Relaxed structures: Fm-3m Al(100) on I-42m Cu2CdGeSe4(001)

4 cells of Al(100) on 1 of Cu2CdGeSe4(001), with [01-1] along [100]; the film is strained by +2.3% and +2.3% in the plane and −2.2% along its normal. The learned potential PET-MAD placed the film on the substrate, for up to three pairs of terminations. DFT then relaxed up to 6 Å on each side of the interface, with the rest of the substrate held and the rest of the film rigid, and the same atoms of each slab alone.

The interface (Al24Cd4Cu8Ge4Se16), relaxed in r2SCAN+rVV10:
56
Lattice="5.754 0 0 0 5.754 0 0 0 46.08" pbc="T T F"
Cu 2.879 0.012 6.933
Se 4.601 1.435 6.989
Se 1.166 4.33 6.986
Cd 2.874 2.876 8.441
Ge 5.753 5.752 8.514
Se 1.338 1.329 10.002
Se 4.413 4.424 10.002
Cu 2.877 0 11.252
Cu 0 2.877 11.252
Se 4.204 1.55 12.515
Se 1.55 4.204 12.515
Cd 0 0 14.011
Ge 2.877 2.877 14.011
Se 1.55 1.55 15.507
Se 4.204 4.204 15.507
Cu 2.877 0 16.77
Cu 0 2.877 16.77
Se 4.427 1.327 18.034
Se 1.327 4.427 18.034
Ge 0 0 19.53
Cd 2.877 2.877 19.53
Se 1.327 1.327 21.026
Se 4.427 4.427 21.026
Cu 2.877 0 22.274
Cu 0 2.877 22.272
Se 4.215 1.541 23.521
Se 1.54 4.21 23.521
Ge 2.877 2.875 25.035
Cd 0 5.752 25.014
Se 1.57 1.481 26.548
Se 4.187 4.267 26.549
Cu 0.002 2.873 27.795
Al 1.465 1.429 29.247
Al 4.295 4.317 29.248
Al 4.359 1.406 29.313
Al 1.401 4.34 29.313
Al 2.88 2.873 31.22
Al 0.003 2.873 31.293
Al 0.003 5.75 31.26
Al 2.88 5.75 31.277
Al 1.442 1.432 33.32
Al 4.319 4.313 33.32
Al 4.318 1.439 33.356
Al 1.443 4.305 33.356
Al 0.004 2.872 35.353
Al 2.881 2.872 35.353
Al 0.004 5.749 35.353
Al 2.881 5.749 35.353
Al 1.441 1.433 37.329
Al 4.318 1.433 37.329
Al 1.441 4.31 37.329
Al 4.318 4.31 37.329
Al 0.002 2.869 39.323
Al 2.879 2.869 39.323
Al 0.002 5.746 39.323
Al 2.879 5.746 39.323

The strained slab of Fm-3m Al(100) alone (Al24), relaxed in r2SCAN+rVV10:
24
Lattice="5.754 0 0 0 5.754 0 0 0 23.04" pbc="T T F"
Al 1.447 1.435 6.428
Al 4.324 1.435 6.428
Al 1.447 4.312 6.428
Al 4.324 4.312 6.428
Al 0.009 2.874 8.419
Al 2.886 2.874 8.419
Al 0.009 5.751 8.419
Al 2.886 5.751 8.419
Al 1.447 1.436 10.486
Al 4.324 1.436 10.486
Al 1.447 4.313 10.486
Al 4.324 4.313 10.486
Al 0.009 2.875 12.511
Al 2.886 2.875 12.511
Al 0.009 5.752 12.511
Al 2.886 5.752 12.511
Al 1.447 1.436 14.487
Al 4.324 1.436 14.487
Al 1.447 4.313 14.487
Al 4.324 4.313 14.487
Al 0.007 2.872 16.48
Al 2.884 2.872 16.48
Al 0.007 5.749 16.48
Al 2.884 5.749 16.48
